Relaxed structures: P63mc CdBr2(0001) [4H polytype] on P-3m1 Pd3P2S8(0001)

3 cells of CdBr2(0001) on 1 of Pd3P2S8(0001), with [01-10] along [11-20]; the film is strained by −0.7% and −0.7% in the plane and +1.3% along its normal. The learned potential PET-MAD placed the film on the substrate, for up to three pairs of terminations. DFT then relaxed up to 6 Å on each side of the interface, with the rest of the substrate held and the rest of the film rigid, and the same atoms of each slab alone.

The interface (24 Br, 12 Cd, 6 P, 9 Pd and 24 S atoms), relaxed in r2SCAN+rVV10:
75
Lattice="6.8632 0 0 -3.4316 5.9437 0 0 0 61.44" pbc="T T F"
S 3.428 1.979 6.549
P 3.432 1.985 8.446
S 1.843 1.07 9.514
S 5.018 1.069 9.516
S 3.434 3.817 9.514
Pd 3.429 0 10.869
Pd -1.714 2.975 10.872
Pd 1.711 2.977 10.868
S 0.001 2.13 12.221
S -1.588 4.881 12.225
S 1.585 4.881 12.221
P 0 3.963 13.284
S 3.432 1.981 13.808
S 0 3.963 15.19
P 3.432 1.981 15.714
S 1.845 1.066 16.767
S 5.018 1.066 16.767
S 3.432 3.813 16.767
Pd 3.432 0 18.129
Pd -1.716 2.972 18.129
Pd 1.716 2.972 18.129
S 0 2.131 19.491
S -1.586 4.878 19.491
S 1.586 4.878 19.491
P 0 3.963 20.545
S 3.432 1.981 21.068
S 0 3.963 22.451
P 3.432 1.981 22.974
S 1.843 1.061 24.03
S 5.018 1.062 24.032
S 3.434 3.814 24.031
Pd 1.715 2.97 25.383
Pd 5.145 2.967 25.388
Pd -0.003 5.942 25.387
S 0.001 2.126 26.734
S -1.582 4.871 26.741
S 1.581 4.874 26.738
P 0 3.953 27.817
S -0.007 3.943 29.71
Br 5.721 1.957 32.705
Br 2.303 3.952 32.705
Br -1.147 5.94 32.703
Cd 1.152 1.969 34.284
Cd 4.582 3.95 34.282
Cd 1.148 5.931 34.285
Br 3.439 1.967 35.856
Br 0.006 3.946 35.85
Br 3.436 5.93 35.852
Br -1.131 1.969 39.027
Br 2.3 3.95 39.027
Br -1.131 5.932 39.027
Cd 3.444 1.971 40.614
Cd 0.012 3.952 40.614
Cd -3.42 5.933 40.614
Br 1.157 1.971 42.2
Br -2.275 3.952 42.2
Br 1.157 5.933 42.2
Br -1.129 1.97 45.402
Br 2.303 3.952 45.402
Br -1.129 5.933 45.402
Cd 1.158 1.969 46.989
Cd -2.273 3.95 46.989
Cd 1.158 5.931 46.989
Br 3.445 1.97 48.576
Br 0.013 3.951 48.576
Br -3.418 5.932 48.576
Br -1.126 1.97 51.742
Br 2.306 3.951 51.742
Br -1.126 5.932 51.742
Cd 3.449 1.971 53.314
Cd 0.018 3.952 53.314
Cd -3.414 5.933 53.314
Br 1.161 1.972 54.891
Br -2.271 3.953 54.891
Br 1.161 5.934 54.891

The strained slab of P63mc CdBr2(0001) [4H polytype] alone (24 Br and 12 Cd atoms), relaxed in r2SCAN+rVV10:
36
Lattice="6.8632 0 0 -3.4316 5.9437 0 0 0 35.84" pbc="T T F"
Br -1.134 1.972 6.828
Br 2.296 3.95 6.827
Br -1.134 5.932 6.827
Cd 1.155 1.969 8.406
Cd -2.278 3.953 8.407
Cd 1.155 5.933 8.406
Br 3.442 1.968 9.98
Br 0.011 3.948 9.979
Br -3.422 5.932 9.982
Br -1.131 1.969 13.149
Br 2.3 3.95 13.149
Br -1.131 5.932 13.149
Cd 3.444 1.971 14.736
Cd 0.012 3.952 14.736
Cd -3.42 5.933 14.736
Br 1.157 1.971 16.322
Br -2.275 3.952 16.322
Br 1.157 5.933 16.322
Br -1.129 1.97 19.524
Br 2.303 3.952 19.524
Br -1.129 5.933 19.524
Cd 1.158 1.969 21.111
Cd -2.273 3.95 21.111
Cd 1.158 5.931 21.111
Br 3.445 1.97 22.698
Br 0.013 3.951 22.698
Br -3.418 5.932 22.698
Br -1.126 1.97 25.864
Br 2.306 3.951 25.864
Br -1.126 5.932 25.864
Cd 3.449 1.971 27.436
Cd 0.018 3.952 27.436
Cd -3.414 5.933 27.436
Br 1.161 1.972 29.013
Br -2.271 3.953 29.013
Br 1.161 5.934 29.013
